Relaxed crystal structures

MgRuGa2 (P21/c), relaxed in r2SCAN:
{"group": "P2_1/c", "cell": {"a": 5.272, "b": 7.419, "c": 8.319, "beta": 125.97}, "sites": [["Mg", "4e", 0.1859, 0.0463, 0.3004], ["Ru", "4e", 0.3017, 0.1037, 0.6948], ["Ga", "4e", 0.2115, 0.7201, 0.0823], ["Ga", "4e", 0.3894, 0.1409, 0.0274]]}

Mg2RhGa (Fm-3m), relaxed in r2SCAN:
{"group": "Fm-3m", "cell": {"a": 6.342}, "sites": [["Rh", "4a", 0, 0, 0], ["Ga", "4b", 0.5, 0.5, 0.5], ["Mg", "8c", 0.25, 0.25, 0.25]]}

LiIrGaAl (F-43m), relaxed in r2SCAN:
{"group": "F-43m", "cell": {"a": 6.012}, "sites": [["Ir", "4a", 0, 0, 0], ["Li", "4b", 0.5, 0.5, 0.5], ["Ga", "4c", 0.25, 0.25, 0.25], ["Al", "4d", 0.75, 0.75, 0.75]]}

NbGaGe (Cmcm), relaxed in PBE0:
{"group": "Cmcm", "cell": {"a": 3.681, "b": 14.283, "c": 3.676}, "sites": [["Nb", "4c", 0, 0.0995, 0.25], ["Ga", "4c", 0, 0.7486, 0.25], ["Ge", "4c", 0, 0.4331, 0.25]]}

MoGa2 (Fddd), relaxed in PBE0:
{"group": "Fddd", "origin": 1, "cell": {"a": 4.956, "b": 8.759, "c": 8.335}, "sites": [["Mo", "8a", 0, 0, 0], ["Ga", "16g", 0, 0, 0.3322]]}

MoGaAl (Cmcm), relaxed in r2SCAN:
{"group": "Cmcm", "cell": {"a": 3.622, "b": 13.481, "c": 3.686}, "sites": [["Mo", "4c", 0, 0.0973, 0.25], ["Ga", "4c", 0, 0.7483, 0.25], ["Al", "4c", 0, 0.4332, 0.25]]}

MoGaAl (P3212), relaxed in r2SCAN:
{"group": "P3_212", "cell": {"a": 4.837, "c": 6.682}, "sites": [["Mo", "3a", 0.4693, 0.5307, "2/3"], ["Ga", "3a", 0.1404, 0.8596, "2/3"], ["Al", "3a", 0.8034, 0.1966, "2/3"]]}

MoGaAl (I41/amd), relaxed in r2SCAN:
{"group": "I4_1/amd", "origin": 1, "cell": {"a": 3.653, "c": 26.943}, "sites": [["Ga", "4a", 0, 0, 0], ["Ga", "4b", 0, 0, 0.5], ["Mo", "8e", 0, 0, 0.1736], ["Al", "8e", 0, 0, 0.3413]]}

MoGaAl (Amm2), relaxed in r2SCAN:
{"group": "Amm2", "cell": {"a": 3.667, "b": 3.642, "c": 13.489}, "sites": [["Mo", "2a", 0, 0, 0], ["Mo", "2b", 0.5, 0, 0.196], ["Ga", "2a", 0, 0, 0.3496], ["Ga", "2b", 0.5, 0, 0.5332], ["Al", "2a", 0, 0, 0.6674], ["Al", "2b", 0.5, 0, 0.8459]]}
